Relaxed surfaces of Sr2Al (C2/m)

Miller indices refer to the conventional cell with roughly a = 16.8 Å, b = 4.5 Å, c = 6.7 Å, beta = 101.2°. A slab's termination, or an adsorbate's site, needn't be the most stable one. Unless it was free, the lattice is the bulk crystal's, which may come from another functional.

A (100) slab (4 Al and 8 Sr atoms, net moment 0.1 μB), relaxed in r2SCAN:
12
Lattice="4.5164 0 0 0 6.705 0 0 0 29.3531" pbc="T T F"
Sr 0 1.705 7.772
Sr 2.258 5.018 9.107
Al 2.258 1.747 10.221
Al 0 3.191 10.776
Sr 0 6.687 12.083
Sr 2.258 3.291 13.287
Sr 2.258 6.604 16.066
Sr 0 3.208 17.27
Al 0 6.704 18.577
Al 2.258 1.443 19.132
Sr 2.258 4.877 20.246
Sr 0 1.486 21.582

A (401) slab (8 Al and 16 Sr atoms, net moment 0.3 μB), relaxed in r2SCAN:
24
Lattice="4.5164 0 0 2.2582 17.3265 0 0 0 30.7901" pbc="T T F"
Sr 4.516 0.368 7.91
Al 4.516 16.898 10.126
Sr 2.258 2.987 10.44
Sr 2.258 14.516 10.816
Sr 4.516 6.583 10.971
Al 4.516 0.61 11.219
Al 2.258 5.543 13.166
Sr 4.516 16.797 13.474
Sr 2.258 8.954 13.688
Sr 4.516 3.089 13.874
Sr 4.516 12.518 14.214
Al 4.516 6.541 14.324
Al 2.258 11.35 16.466
Sr 2.258 5.372 16.577
Sr 2.258 14.802 16.916
Sr 4.516 8.937 17.102
Sr 2.258 1.094 17.317
Al 4.516 12.348 17.624
Al 2.258 17.281 19.571
Sr 2.258 11.308 19.819
Sr 4.516 3.375 19.974
Sr 4.516 14.904 20.35
Al 2.258 0.993 20.664
Sr 4.516 0.196 22.88

A (001) slab (4 Al and 8 Sr atoms, net moment 0.3 μB), relaxed in r2SCAN:
12
Lattice="4.5164 0 0 2.2582 8.5581 0 0 0 26.2519" pbc="T T F"
Sr 2.258 3.062 7.801
Sr 2.258 7.451 8.39
Al 4.516 5.084 9.205
Al 2.258 4.887 10.657
Sr 4.516 2.354 11.174
Sr 4.516 7.029 12.017
Sr 2.258 4.283 14.235
Sr 4.516 0.4 15.078
Al 4.516 6.425 15.595
Al 2.258 6.228 17.047
Sr 4.516 3.861 17.862
Sr 4.516 8.25 18.451

A (201) slab (6 Al and 12 Sr atoms, net moment 1.7 μB), relaxed in r2SCAN:
18
Lattice="4.5164 0 0 2.2582 11.9066 0 0 0 29.9382" pbc="T T F"
Sr 2.258 11.782 7.784
Sr 2.258 7.915 9.713
Al 4.516 10.412 9.696
Sr 2.258 1.661 10.99
Al 2.258 11.074 11.037
Sr 4.516 5.011 12.445
Sr 4.516 9.299 12.868
Sr 4.516 0.698 14.306
Al 2.258 3.247 14.297
Al 4.516 3.908 15.641
Sr 2.258 6.457 15.632
Sr 4.516 9.763 17.07
Sr 2.258 2.145 17.493
Sr 4.516 5.494 18.948
Al 2.258 7.988 18.901
Al 4.516 8.65 20.242
Sr 2.258 11.147 20.225
Sr 2.258 7.281 22.155
